Relaxed crystal structures

Li4ZnN2 (R-3m), relaxed in r2SCAN:
{"group": "R-3m", "cell": {"a": 3.606, "c": 19.04}, "sites": [["Li", "6c", 0, 0, 0.2017], ["Li", "6c", 0, 0, 0.4183], ["Zn", "3a", 0, 0, 0], ["N", "6c", 0, 0, 0.0959]]}

Li4ZnN2 (Immm), relaxed in r2SCAN:
{"group": "Immm", "cell": {"a": 3.463, "b": 5.094, "c": 10.306}, "sites": [["Zn", "2a", 0, 0, 0], ["N", "4i", 0, 0, 0.1764], ["Li", "8l", 0, 0.2777, 0.3172]]}

Li4MgN2 (Immm), relaxed in r2SCAN:
{"group": "Immm", "cell": {"a": 3.469, "b": 5.004, "c": 11.108}, "sites": [["Mg", "2a", 0, 0, 0], ["N", "4i", 0, 0, 0.1754], ["Li", "8l", 0, 0.2773, 0.3101]]}
